Relaxed surfaces of Y5Ta2O12 (C2/m)

Miller indices refer to the conventional cell with roughly a = 12.5 Å, b = 5.9 Å, c = 7.4 Å, beta = 107.5°. A slab's termination, or an adsorbate's site, needn't be the most stable one. Unless it was free, the lattice is the bulk crystal's, which may come from another functional.

A (11-2) slab with C added as an adsorbate (CO36Ta6Y15), relaxed in RPBE with the first 37 atoms held:
58
Lattice="6.9302 0 0 -0.1666 12.0941 0 0 0 24.0798" pbc="T T F"
O 0.534 10.95 6.463
O 6.815 8.161 6.787
O 3.254 10.185 6.764
O 3.443 2.319 6.962
O 6.709 4.203 7.033
Ta 1.503 9.285 7.009
O 2.541 7.59 7.117
Y 4.002 0.226 7.597
Y 1.336 2.69 7.645
Y 4.554 4.21 7.705
Y 0.642 6.161 7.737
Y 4.612 8.42 7.752
O 6.214 1.117 7.881
Ta 0.142 11.496 8.337
O 2.251 4.533 8.427
O 5.355 6.344 8.422
O 2.012 0.442 8.511
O 5.398 10.499 8.508
O 1.251 9.721 8.857
O 5.004 3.258 9.566
O 0.842 2.462 9.933
O 4.387 0.449 9.971
Ta 6.023 1.551 10.023
O 0.896 6.64 9.979
O 4.094 8.488 10.016
O -0.009 11.871 10.439
Y 1.614 4.537 10.654
Y 5.657 6.873 10.702
Y 1.86 8.646 10.79
Y 2.273 0.661 10.926
Y 4.993 10.419 10.878
O 3.729 5.421 11.141
O 3.045 2.736 11.647
Ta 4.794 3.647 11.557
O 6.43 4.749 11.609
O 6.557 8.804 11.564
O 2.825 10.652 11.601
O 5.802 1.948 12.037
O 2.477 7.664 12.858
O 1.853 4.811 13.021
O 1.628 0.69 13.144
O 5.238 6.803 13.059
O 5.269 10.973 13.115
Ta 3.48 5.977 13.284
O 4.521 4.188 13.576
Y 3.098 11.176 13.827
Y 6.259 0.991 13.902
Y 2.526 2.558 13.916
Y 6.066 8.895 13.865
Y 6.789 5.03 13.955
O 4.105 1.067 14.509
O 1.167 9.761 14.501
O 0.409 2.921 14.585
O 0.414 7.108 14.83
Ta 2.133 8.125 14.886
O 3.106 6.278 15.097
C 4.043 9.2 15.211
O 3.315 8.889 16.309

A (11-2) slab with C added as an adsorbate (CO36Ta6Y15), relaxed in RPBE with the first 37 atoms held:
58
Lattice="6.9302 0 0 -0.1666 12.0941 0 0 0 24.0798" pbc="T T F"
O 0.534 10.95 6.463
O 6.815 8.161 6.787
O 3.254 10.185 6.764
O 3.443 2.319 6.962
O 6.709 4.203 7.033
Ta 1.503 9.285 7.009
O 2.541 7.59 7.117
Y 4.002 0.226 7.597
Y 1.336 2.69 7.645
Y 4.554 4.21 7.705
Y 0.642 6.161 7.737
Y 4.612 8.42 7.752
O 6.214 1.117 7.881
Ta 0.142 11.496 8.337
O 2.251 4.533 8.427
O 5.355 6.344 8.422
O 2.012 0.442 8.511
O 5.398 10.499 8.508
O 1.251 9.721 8.857
O 5.004 3.258 9.566
O 0.842 2.462 9.933
O 4.387 0.449 9.971
Ta 6.023 1.551 10.023
O 0.896 6.64 9.979
O 4.094 8.488 10.016
O -0.009 11.871 10.439
Y 1.614 4.537 10.654
Y 5.657 6.873 10.702
Y 1.86 8.646 10.79
Y 2.273 0.661 10.926
Y 4.993 10.419 10.878
O 3.729 5.421 11.141
O 3.045 2.736 11.647
Ta 4.794 3.647 11.557
O 6.43 4.749 11.609
O 6.557 8.804 11.564
O 2.825 10.652 11.601
O 5.81 1.942 12.043
O 2.412 7.592 12.804
O 1.638 0.689 13.145
O 1.859 4.775 13.084
O 5.251 6.834 13.077
O 5.298 10.96 13.127
Ta 3.474 5.98 13.271
O 4.537 4.165 13.588
Y 6.035 8.958 13.812
Y 3.074 11.163 13.831
Y 6.276 0.978 13.89
Y 2.554 2.548 13.922
Y 6.757 4.908 13.97
O 1.171 9.752 14.36
O 4.115 1.036 14.511
O 0.41 2.877 14.599
Ta 2.276 8.175 14.86
O 3.909 9.268 14.907
O 0.405 6.99 15.015
O 3.256 6.347 15.103
C 0.839 7.5 16.23
